Relaxed surfaces of Ta6C3N (R3)

Miller indices refer to the conventional cell with roughly a = 5.4 Å, c = 15.2 Å. A slab's termination, or an adsorbate's site, needn't be the most stable one. Unless it was free, the lattice is the bulk crystal's, which may come from another functional.

A (01-12) slab (9 C, 3 N and 18 Ta atoms), relaxed in r2SCAN with the first 10 atoms held:
30
Lattice="5.4008 0 0 0 5.8999 0 0 0 25.4383" pbc="T T F"
Ta 4.528 1.288 11.421
Ta 3.583 4.235 11.422
C 2.7 2.277 12.004
C 0 5.235 12.009
Ta 1.762 0.473 12.729
Ta 0.935 3.427 12.72
N 0 1.642 13.445
C 2.7 4.573 13.433
Ta 3.583 2.619 14.018
Ta 4.511 5.574 14.012
Ta 0.975 0.758 7.648
Ta 1.682 3.709 7.682
C 2.807 1.804 7.827
C 5.258 4.755 7.815
Ta 4.478 2.917 8.727
Ta 3.612 5.877 8.721
C 5.387 1.081 9.47
N 2.712 4.037 9.471
Ta 1.84 2.103 10.08
Ta 0.85 5.044 10.081
Ta 0.865 1.799 15.359
Ta 1.848 4.746 15.359
C 2.712 2.817 15.976
C 5.386 5.774 15.974
Ta 3.629 0.99 16.737
Ta 4.477 3.941 16.725
C 5.291 2.107 17.618
N 2.785 5.057 17.555
Ta 1.019 0.223 17.772
Ta 1.693 3.157 17.784

A (10-14) slab (12 C, 4 N and 24 Ta atoms), relaxed in r2SCAN with the first 14 atoms held:
40
Lattice="5.4008 0 0 0 7.9986 0 0 0 25.6582" pbc="T T F"
Ta 1.81 0.834 11.33
Ta 3.583 4.838 11.336
C 2.7 2.798 11.436
C 2.7 6.803 11.428
N 0 4.153 12.238
C 0 0.14 12.255
Ta 4.528 2.101 12.348
Ta 0.883 6.101 12.351
Ta 1.762 3.303 13.313
Ta 3.636 7.293 13.308
Ta 0.882 0.486 14.265
Ta 4.511 4.481 14.259
C 0 2.451 14.357
C 0 6.444 14.365
Ta 1.775 3.901 7.684
Ta 3.642 7.913 7.716
C 5.371 3.178 8.288
C 0.049 7.175 8.265
Ta 0.814 1.181 8.538
Ta 4.586 5.175 8.525
N 2.677 0.537 9.364
Ta 3.605 2.465 9.363
C 2.712 4.518 9.372
Ta 1.807 6.468 9.356
Ta 0.952 3.663 10.419
Ta 4.445 7.679 10.422
C 2.709 3.747 15.168
N 2.701 7.751 15.155
Ta 3.638 1.731 15.302
Ta 1.767 5.737 15.29
Ta 0.965 2.924 16.267
Ta 4.462 6.928 16.317
Ta 1.871 0.156 17.133
Ta 3.556 4.146 17.133
C 2.701 6.123 17.416
C 2.697 2.142 17.463
Ta 0.792 5.485 17.942
Ta 4.637 1.51 17.955
N 5.294 3.549 18.065
C 0.126 7.55 18.114

A (11-23) slab (15 C, 5 N and 30 Ta atoms), relaxed in r2SCAN with the first 18 atoms held:
50
Lattice="5.8999 0 0 2.472 9.022 0 0 0 26.6789" pbc="T T F"
Ta 2.619 4.164 11.141
Ta 3.427 7.112 11.141
Ta 1.763 1.133 11.188
C 5.705 1.67 12.098
N 7.542 7.633 12.204
Ta 4.716 5.135 13.147
Ta 5.574 8.182 13.105
Ta 3.901 2.193 13.162
C 2.763 4.093 13.291
C 2.101 1.041 13.382
Ta 0.955 2.94 13.518
Ta 2.619 9.013 13.518
Ta 1.763 5.983 13.565
C 5.705 6.52 14.475
N 5.07 3.46 14.581
Ta 2.244 0.963 15.524
Ta 3.102 4.01 15.482
Ta 3.901 7.043 15.539
N 4.03 6.969 7.647
C 5.231 3.387 8.31
C 4.507 0.35 8.45
Ta 2.299 7.526 8.439
Ta 0.422 1.483 8.582
Ta 1.242 4.387 8.599
Ta 3.488 2.262 8.806
Ta 4.232 5.297 8.774
Ta 5.105 8.312 8.75
C 2.286 5.831 9.711
N 1.625 2.774 9.838
Ta 5.496 3.294 10.727
Ta 4.726 0.287 10.771
Ta 6.351 6.342 10.766
C 5.233 8.26 10.875
C 4.553 5.22 10.992
C 2.779 8.938 15.688
C 2.104 5.898 15.796
Ta 5.259 1.841 15.933
Ta 6.051 4.842 15.887
Ta 6.876 7.81 15.916
C 3.238 2.363 16.837
N 5.054 8.338 16.95
Ta 1.355 2.876 17.86
Ta 2.204 5.852 17.928
Ta 3.097 8.889 17.904
Ta 3.602 0.749 18.081
Ta 4.423 3.646 18.119
C 6.232 4.792 18.232
Ta 5.046 6.641 18.203
C 5.502 1.739 18.389
C 3.312 7.2 19.071

A (11-26) slab (18 C, 6 N and 36 Ta atoms), relaxed in r2SCAN with the first 20 atoms held:
60
Lattice="7.9986 0 0 -3.6468 8.6144 0 0 0 24.7251" pbc="T T F"
Ta 4.351 1.875 11.123
Ta 3.16 4.691 11.122
Ta 1.897 7.575 11.158
C -0.144 6.711 11.365
C 3.861 6.714 11.372
N 1.211 3.899 11.528
C 5.197 3.893 11.512
Ta -0.841 3.041 11.722
Ta 0.361 0.112 11.754
Ta -2.108 5.91 11.766
Ta 1.897 2.496 12.995
Ta 0.705 5.411 12.959
Ta -0.487 8.226 12.959
C -0.144 1.632 13.201
C 3.861 1.635 13.208
C 1.55 7.428 13.348
N -2.436 7.434 13.365
Ta 5.891 0.831 13.603
Ta 4.713 3.647 13.591
Ta 3.511 6.576 13.558
C -0.526 8.235 7.449
Ta 1.02 0.447 7.58
Ta 0.268 3.392 7.677
C 0.907 5.429 7.689
Ta -1.198 6.205 7.685
C 3.425 8.288 7.661
N 4.89 5.414 7.905
Ta 1.508 7.469 8.097
Ta 3.78 1.562 8.225
Ta 2.919 4.746 8.214
Ta 6.761 1.148 9.24
Ta 5.552 3.972 9.282
Ta 4.335 6.942 9.288
C 3.506 3.177 9.523
N 4.785 0.324 9.644
C -0.479 3.174 9.567
C 0.803 0.358 9.686
Ta 1.556 2.371 9.944
Ta 0.374 5.208 9.931
Ta -0.872 8.038 9.86
Ta 0.685 0.324 14.781
Ta -0.51 3.163 14.782
Ta -1.714 6.113 14.855
C 0.256 5.182 15.045
C 1.53 2.342 15.149
C 4.275 5.202 15.07
N 5.549 2.369 15.207
Ta 3.508 1.559 15.443
Ta 1.106 7.211 15.441
Ta 2.291 4.36 15.484
Ta 6.165 0.801 16.484
Ta 5.272 3.989 16.495
Ta 3.873 6.655 16.633
C 4.177 0.133 16.891
Ta 0.788 2.15 17.038
N 1.988 5.871 17.014
Ta -1.425 7.943 17.045
C 0.145 0.099 17.051
Ta 0.083 5.126 17.125
C -2.034 5.883 17.275

A (2-1-13) slab (15 C, 5 N and 30 Ta atoms), relaxed in r2SCAN with the first 18 atoms held:
50
Lattice="5.8999 0 0 2.472 9.022 0 0 0 26.694" pbc="T T F"
Ta 0.807 1.364 11.153
Ta 1.664 4.394 11.2
Ta 2.471 7.437 11.154
C 3.617 3.859 12.113
C 4.279 6.91 12.204
Ta 6.232 6.386 13.116
Ta 4.619 0.38 13.174
Ta 5.417 3.326 13.158
N 0.686 1.429 13.291
C 1.321 4.488 13.397
Ta 2.471 2.588 13.531
Ta 3.279 5.536 13.53
Ta 4.136 8.566 13.577
C 6.089 8.031 14.49
C 4.279 2.061 14.581
Ta 6.232 1.536 15.493
Ta 7.889 7.498 15.535
Ta 7.091 4.552 15.551
C 7.752 7.592 7.596
N 4.085 2.136 8.365
C 4.835 5.171 8.446
Ta 3.603 7.008 8.45
Ta 2.175 1.164 8.605
Ta 2.994 4.072 8.606
Ta 5.098 0.235 8.777
Ta 5.823 3.246 8.827
Ta 6.71 6.219 8.769
C 3.606 8.736 9.712
C 1.804 2.749 9.85
Ta 3.831 2.231 10.742
Ta 4.623 5.225 10.8
Ta 5.437 8.199 10.751
N 6.59 6.288 10.87
C 4.768 0.301 11.004
N 3.139 5.606 15.682
C 3.789 8.647 15.818
Ta 3.273 0.684 15.897
Ta 4.929 6.73 15.925
Ta 4.055 3.68 15.95
C 6.082 3.168 16.848
C 6.76 6.214 16.988
Ta 2.057 2.657 17.879
Ta 2.799 5.682 17.911
Ta 3.691 8.708 17.939
Ta 4.898 1.883 18.106
Ta 5.724 4.76 18.119
N 3.088 0.749 18.19
Ta 6.765 7.943 18.202
C 3.803 3.771 18.405
C 2.6 7.357 19.077

A (2-1-16) slab (18 C, 6 N and 36 Ta atoms), relaxed in r2SCAN with the first 23 atoms held:
60
Lattice="7.9986 0 0 -3.6468 8.6144 0 0 0 25.9054" pbc="T T F"
Ta 5.186 0.513 11.078
Ta 4.008 3.42 11.122
Ta 2.806 6.226 11.11
Ta 1.191 3.924 12.317
Ta -0.001 6.739 12.317
Ta 2.455 1.039 12.353
N 0.506 1.907 12.547
C 4.492 1.901 12.563
C -0.849 4.72 12.711
C 3.156 4.722 12.703
Ta 6.453 2.69 12.947
Ta 5.186 5.592 12.914
Ta 4.008 8.499 12.959
Ta 4.838 0.388 14.153
Ta 3.646 3.204 14.153
Ta 2.455 6.118 14.189
N 0.506 6.986 14.383
C 4.492 6.981 14.399
C 2.798 1.184 14.547
C 6.803 1.187 14.54
Ta 0.834 2.057 14.75
Ta -0.344 4.963 14.795
Ta -1.546 7.77 14.783
Ta 0.286 1.817 7.706
N 4.821 0.308 8.734
C 3.529 3.165 8.749
C 0.976 0.208 8.754
Ta 5.537 2.315 8.797
Ta 3.19 8.228 8.762
C -0.505 3.275 8.877
Ta 4.144 5.14 8.863
Ta 2.836 1.162 9.276
Ta 1.539 3.85 9.396
Ta 0.466 7.022 9.444
Ta -1.194 4.582 10.439
Ta -2.42 7.459 10.411
Ta 0.02 1.659 10.529
C 0.839 5.429 10.722
N 4.863 5.444 10.738
C -0.467 8.276 10.863
C 3.555 8.268 10.854
Ta 6.104 2.502 16.018
Ta 4.815 5.467 15.987
Ta 3.68 8.261 16.044
C 0.106 3.443 16.241
N 4.129 3.433 16.187
C -1.201 6.281 16.389
C 2.867 6.272 16.503
Ta 2.089 4.304 16.594
Ta 0.888 7.072 16.565
Ta 3.289 1.408 16.683
Ta -0.813 4.693 17.673
Ta -1.785 7.817 17.736
Ta 0.558 2.027 17.824
N 7.963 0.066 18.065
C 0.266 8.457 18.058
Ta 5.852 0.742 18.196
C 2.439 2.943 18.242
Ta 4.523 3.436 18.209
C 6.554 2.743 18.487

A (01-15) slab (15 C, 5 N and 30 Ta atoms), relaxed in r2SCAN with the first 20 atoms held:
50
Lattice="5.4008 0 0 2.7004 9.2658 0 0 0 27.1526" pbc="T T F"
Ta 1.81 1.386 11.24
N 2.7 3.407 11.57
Ta 3.636 5.331 11.68
C 2.7 7.268 11.812
Ta 4.528 0.019 12.118
Ta 6.283 4.044 12.507
C 5.401 6.06 12.816
Ta 4.463 7.988 12.951
C 2.7 0.663 13.068
Ta 3.583 2.681 13.382
Ta 7.211 6.717 13.768
N 2.7 8.737 14.099
Ta 0.935 1.395 14.208
C 5.401 3.333 14.341
Ta 4.528 5.35 14.646
Ta 3.583 0.109 15.035
C 2.7 2.125 15.344
Ta 1.762 4.053 15.479
C 2.7 5.993 15.596
Ta 3.583 8.012 15.911
Ta 3.793 2.835 7.769
C 2.874 4.736 7.792
C 2.537 8.537 7.944
Ta 7.233 6.571 8.095
Ta 0.711 1.088 8.36
Ta 4.517 5.423 8.902
N 5.411 7.308 8.96
C 2.593 1.92 9.147
Ta 6.263 9.195 9.183
Ta 1.776 3.944 9.546
Ta 3.555 7.913 9.951
C 5.369 0.696 10.282
Ta 4.433 2.668 10.413
C 5.415 4.581 10.592
Ta 6.306 6.614 10.883
Ta 4.479 2.786 16.28
N 5.387 4.825 16.569
Ta 6.352 6.731 16.731
C 5.418 8.703 16.879
Ta 1.828 1.482 17.197
Ta 3.617 5.453 17.586
Ta 4.514 0.171 18.013
C 2.823 7.463 17.976
Ta 6.258 3.997 18.246
C 5.404 2.078 18.297
Ta 4.674 8.352 18.795
Ta 3.526 2.794 19.054
N 2.826 0.882 19.16
C 2.524 4.673 19.351
Ta 7.029 6.588 19.379

A (20-25) slab (18 C, 6 N and 36 Ta atoms), relaxed in r2SCAN with the first 23 atoms held:
60
Lattice="5.4008 0 0 -2.7004 12.693 0 0 0 25.7771" pbc="T T F"
N 2.7 0.063 10.945
Ta 3.636 7.782 10.864
Ta -0.89 4.826 11.141
Ta 3.583 1.933 11.504
C 0 6.713 11.697
Ta 1.762 11.681 11.794
C 2.7 3.937 11.881
Ta 0.882 8.721 12.071
Ta 1.828 5.824 12.423
C 0 10.612 12.614
Ta 0.935 2.872 12.71
N 2.7 7.846 12.79
Ta -0.89 12.609 12.987
Ta -1.818 9.716 13.349
C 2.7 1.802 13.542
Ta -0.938 6.771 13.64
C 2.7 11.72 13.727
Ta 3.583 3.811 13.916
Ta 4.528 0.914 14.269
C 2.7 5.701 14.459
N 0 2.936 14.636
Ta 0.935 10.655 14.555
Ta 1.81 7.699 14.832
Ta 1.894 1.973 7.789
C -0.028 1.007 8.015
C 2.891 3.816 7.964
Ta -1.759 11.812 8.001
Ta -1.076 8.796 8.256
Ta 3.607 5.745 8.592
C 2.643 7.738 8.75
Ta 4.649 2.918 8.752
Ta 3.598 0.066 9.009
N 0.035 4.966 9.057
Ta 1.854 9.712 9.339
Ta 0.874 6.826 9.622
C 2.668 11.642 9.84
Ta 1.77 3.944 9.885
C -0.002 8.833 10.017
Ta 0.883 0.952 10.249
Ta -0.877 10.731 10.589
C 0.009 2.851 10.784
Ta 0.88 4.788 15.17
Ta 1.746 1.868 15.423
C 2.702 9.608 15.458
C -0.031 6.815 15.571
Ta -1.791 11.602 15.771
Ta -0.854 8.732 16.201
C -0.025 0.807 16.281
Ta 3.586 5.753 16.451
N 0.007 10.773 16.497
Ta 4.484 2.804 16.687
Ta 0.815 12.664 16.911
C -0.101 4.693 17.328
Ta 1.605 9.814 17.292
Ta 0.915 6.609 17.497
C 2.723 1.87 17.586
Ta 1.749 3.843 17.756
Ta 0.974 0.911 18.031
C 0.291 8.49 18.007
N 2.485 5.61 18.218

A (10-17) slab (18 C, 6 N and 36 Ta atoms), relaxed in r2SCAN with the first 23 atoms held:
60
Lattice="5.4008 0 0 -2.7004 12.0081 0 0 0 27.3064" pbc="T T F"
C 2.7 11.442 11.605
Ta 3.583 2.862 11.687
Ta 1.81 9.512 11.982
N 2.7 0.944 12.053
Ta 0.935 4.251 12.324
C 2.7 7.568 12.572
Ta -0.872 10.989 12.66
Ta 3.583 5.64 12.962
C 0 9.065 13.048
Ta 4.463 0.382 13.303
C 2.7 3.685 13.556
Ta 0.883 7.112 13.638
Ta 1.81 1.755 13.933
N 0 5.195 14.004
Ta -1.765 8.502 14.275
C 0 11.819 14.523
Ta 4.528 3.232 14.611
Ta 0.882 9.891 14.913
C 0 1.308 14.999
Ta 1.762 4.633 15.254
C 0 7.936 15.507
Ta -1.818 11.363 15.589
Ta -0.89 6.006 15.884
Ta 1.795 11.496 7.702
C 2.476 2.815 7.861
Ta 1.91 0.905 8.159
C -0.005 10.945 8.514
Ta 3.638 7.748 8.713
Ta 4.313 2.525 8.788
C -0.011 0.627 9.109
Ta 0.802 9.124 9.234
C 0.035 7.114 9.417
Ta 1.826 3.894 9.465
Ta -1.818 10.596 9.7
Ta -0.91 5.254 10.109
N 2.669 8.716 10.164
Ta 3.639 0.039 10.392
C 0.015 3.336 10.551
Ta 1.785 6.722 10.682
Ta 0.871 1.392 10.983
C 2.697 4.831 11.155
Ta -0.949 8.143 11.395
N 2.716 9.41 15.936
Ta 3.653 0.729 16.233
C -0.019 4.052 16.503
Ta 1.786 7.467 16.555
Ta 0.883 2.115 16.845
C 2.681 5.518 16.961
Ta -0.911 8.903 17.231
Ta 3.51 3.543 17.431
C -0.006 0.275 17.597
Ta 1.889 10.29 17.741
N 2.629 1.713 17.893
Ta 0.852 5.156 18.142
Ta -0.761 11.781 18.249
C 2.753 8.426 18.496
Ta 3.581 6.501 18.658
C 0.142 9.961 18.857
Ta 0.859 7.966 19.24
N -0.091 6.236 19.587
